Relaxed structures: ZnO/Mg0.1875Cd0.1875Zn0.625O on Cd0.25Zn0.75O(0001)

Each layer is strained to the substrate's lattice, and an alloy is one quasirandom cell.

Bulk Mg0.1875Cd0.1875Zn0.625O, strained in its (0001) plane (3 Cd, 3 Mg, 16 O and 10 Zn atoms), relaxed in r2SCAN+rVV10:
32
Lattice="6.64 0 0 -3.32 5.7504 0 0 0 10.5071" pbc="T T T"
O 1.67 1.105 0.596
O 0.148 3.8 0.565
O 4.988 0.919 0.694
O 3.204 3.784 0.799
Zn -0.011 1.951 1.206
Zn 3.348 1.907 1.275
Cd -1.614 4.802 1.317
Mg 1.646 4.78 1.351
O -0.138 2.004 3.19
O 3.437 1.976 3.26
O 1.642 4.805 3.346
O -1.667 4.667 3.503
Mg 4.988 0.974 3.891
Cd 1.63 1.03 3.956
Zn 0.025 3.806 3.971
Zn 3.275 3.811 3.962
O 4.997 0.969 5.869
O 0.01 3.796 5.96
O 3.305 3.811 5.979
O 1.642 0.96 6.14
Zn 3.355 1.884 6.547
Zn -1.649 4.765 6.53
Zn 1.647 4.823 6.491
Zn -0.041 1.902 6.605
O 3.355 1.764 8.507
O -1.541 4.842 8.518
O 1.533 4.877 8.452
O -0.025 1.92 8.589
Zn 1.656 0.966 9.1
Mg 0.019 3.838 9.113
Cd 3.293 3.832 9.125
Zn 4.992 0.935 9.197

A superlattice of the two layers (5 Cd, 5 Mg, 48 O and 38 Zn atoms), relaxed in r2SCAN:
96
Lattice="6.64 0 0 -3.32 5.7504 0 0 0 30.9008" pbc="T T T"
O 4.983 0.953 0.594
O 3.297 3.809 0.631
O 0.012 3.808 0.657
O 1.657 0.951 0.856
Zn 3.351 1.913 1.246
Zn -1.671 4.744 1.199
Zn 1.66 4.794 1.201
Zn -0.034 1.909 1.261
O -0.017 1.915 3.237
O 3.336 1.916 3.226
O -1.663 4.766 3.197
O 1.66 4.79 3.191
Zn 1.661 0.943 3.714
Zn 4.978 0.944 3.777
Zn 0.001 3.835 3.759
Zn 3.317 3.833 3.761
O 1.661 0.952 5.714
O 0.002 3.833 5.744
O 3.318 3.832 5.745
O 4.979 0.951 5.757
Zn 0.008 1.912 6.276
Zn 3.312 1.912 6.278
Zn -1.66 4.793 6.279
Zn 1.66 4.785 6.293
O 0.004 1.916 8.263
O 3.316 1.916 8.265
O -1.66 4.792 8.265
O 1.66 4.787 8.277
Zn 1.66 0.956 8.81
Zn 4.98 0.96 8.796
Zn -0.003 3.832 8.81
Zn 3.324 3.832 8.811
O 1.66 0.956 10.796
O 4.981 0.961 10.777
O -0.005 3.834 10.798
O 3.326 3.835 10.798
Zn -0.004 1.912 11.328
Zn 3.325 1.913 11.326
Zn 1.661 4.799 11.318
Zn -1.659 4.795 11.355
O -0.01 1.91 13.311
O 3.333 1.911 13.308
O 1.662 4.811 13.296
O -1.658 4.802 13.352
Zn 0.021 3.828 13.834
Zn 3.303 3.828 13.837
Zn 1.663 0.987 13.862
Zn 4.98 0.958 13.888
O 1.661 1.107 15.846
O 0.135 3.79 15.799
O 3.187 3.789 15.801
O 4.976 0.929 15.889
Zn -0.03 1.945 16.404
Zn 3.349 1.948 16.415
Cd -1.658 4.776 16.452
Mg 1.661 4.78 16.461
O -0.142 2.016 18.383
O 3.45 2.016 18.401
O 1.662 4.817 18.464
O -1.662 4.68 18.649
Mg 4.98 0.983 19.018
Cd 1.649 1.044 19.068
Zn 0.039 3.833 19.101
Zn 3.281 3.837 19.117
O 4.99 0.967 20.995
O 0.017 3.805 21.096
O 3.309 3.82 21.131
O 1.648 0.966 21.264
Zn 1.647 4.829 21.625
Zn -0.04 1.903 21.706
Zn 3.356 1.887 21.672
Zn -1.64 4.776 21.65
O 3.358 1.762 23.634
O -1.528 4.839 23.646
O 1.536 4.875 23.586
O -0.022 1.917 23.696
Zn 1.656 0.966 24.204
Mg 0.028 3.825 24.217
Cd 3.301 3.831 24.233
Zn 4.998 0.938 24.306
O 1.665 1.108 26.217
O 0.154 3.79 26.175
O 4.989 0.919 26.313
O 3.2 3.783 26.421
Zn -0.014 1.949 26.828
Zn 3.348 1.903 26.88
Cd -1.61 4.798 26.9
Mg 1.643 4.783 26.946
O -0.145 2 28.822
O 3.439 1.968 28.869
O 1.637 4.816 28.937
O -1.664 4.669 29.095
Mg 4.979 0.972 29.509
Zn 3.27 3.816 29.52
Cd 1.632 1.025 29.556
Zn 0.028 3.816 29.565

A superlattice of the two layers (4 Cd, 4 Mg, 48 O and 40 Zn atoms), relaxed in r2SCAN:
96
Lattice="6.64 0 0 -3.32 5.7504 0 0 0 30.9008" pbc="T T T"
O -1.663 4.764 0.628
O 1.659 4.789 0.62
O -0.017 1.914 0.666
O 3.334 1.915 0.657
Zn 1.66 0.94 1.148
Zn 4.977 0.942 1.209
Zn 0 3.834 1.192
Zn 3.316 3.832 1.194
O 1.659 0.952 3.15
O 4.978 0.951 3.191
O 0.002 3.833 3.18
O 3.316 3.832 3.181
Zn 0.006 1.912 3.714
Zn 3.312 1.912 3.716
Zn -1.661 4.793 3.718
Zn 1.659 4.786 3.735
O 0.002 1.915 5.706
O 3.317 1.915 5.707
O -1.661 4.792 5.709
O 1.659 4.789 5.724
Zn 1.659 0.957 6.261
Zn 4.98 0.961 6.254
Zn -0.004 3.83 6.259
Zn 3.322 3.83 6.259
O 4.979 0.963 8.246
O -0.004 3.831 8.25
O 3.323 3.831 8.25
O 1.659 0.959 8.251
Zn 0 1.915 8.803
Zn 3.319 1.915 8.802
Zn -1.661 4.794 8.801
Zn 1.66 4.793 8.78
O 0.001 1.915 10.796
O 3.316 1.915 10.794
O -1.661 4.798 10.792
O 1.659 4.795 10.765
Zn 4.978 0.951 11.33
Zn 0.006 3.84 11.319
Zn 3.312 3.839 11.32
Zn 1.66 0.959 11.357
O 4.974 0.945 13.317
O 3.305 3.849 13.303
O 0.011 3.852 13.302
O 1.658 0.963 13.358
Zn -0.021 1.942 13.843
Zn 3.333 1.942 13.855
Zn -1.663 4.772 13.855
Zn 1.659 4.787 13.902
O -0.133 1.992 15.813
O 3.442 1.991 15.829
O -1.664 4.649 15.832
O 1.66 4.803 15.912
Cd 1.648 0.971 16.447
Mg 4.98 0.972 16.432
Zn 0.004 3.829 16.465
Zn 3.312 3.833 16.479
O 4.989 0.968 18.407
O -0.005 3.816 18.471
O 3.325 3.831 18.504
O 1.644 0.963 18.648
Zn 1.646 4.819 19.001
Zn -0.04 1.913 19.099
Zn 3.35 1.896 19.056
Zn -1.643 4.782 19.079
O 3.351 1.768 21.025
O 1.533 4.868 20.971
O -0.019 1.922 21.096
O -1.53 4.843 21.069
Zn 1.656 0.973 21.621
Mg 0.029 3.828 21.63
Cd 3.294 3.832 21.644
Zn 4.995 0.936 21.687
O 1.667 1.111 23.634
O 0.156 3.794 23.591
O 4.991 0.922 23.706
O 3.199 3.787 23.834
Zn -0.016 1.951 24.239
Zn 3.353 1.906 24.29
Cd -1.61 4.801 24.319
Mg 1.644 4.79 24.362
O -0.146 2.002 26.238
O 3.441 1.971 26.284
O 1.638 4.819 26.357
O -1.663 4.673 26.516
Mg 4.979 0.975 26.932
Zn 3.272 3.817 26.942
Cd 1.633 1.03 26.977
Zn 0.027 3.818 26.984
O 4.983 0.954 28.921
O 0.012 3.807 28.981
O 3.297 3.809 28.957
O 1.657 0.951 29.179
Zn -1.67 4.744 29.528
Zn 1.66 4.794 29.529
Zn -0.033 1.91 29.591
Zn 3.351 1.914 29.577
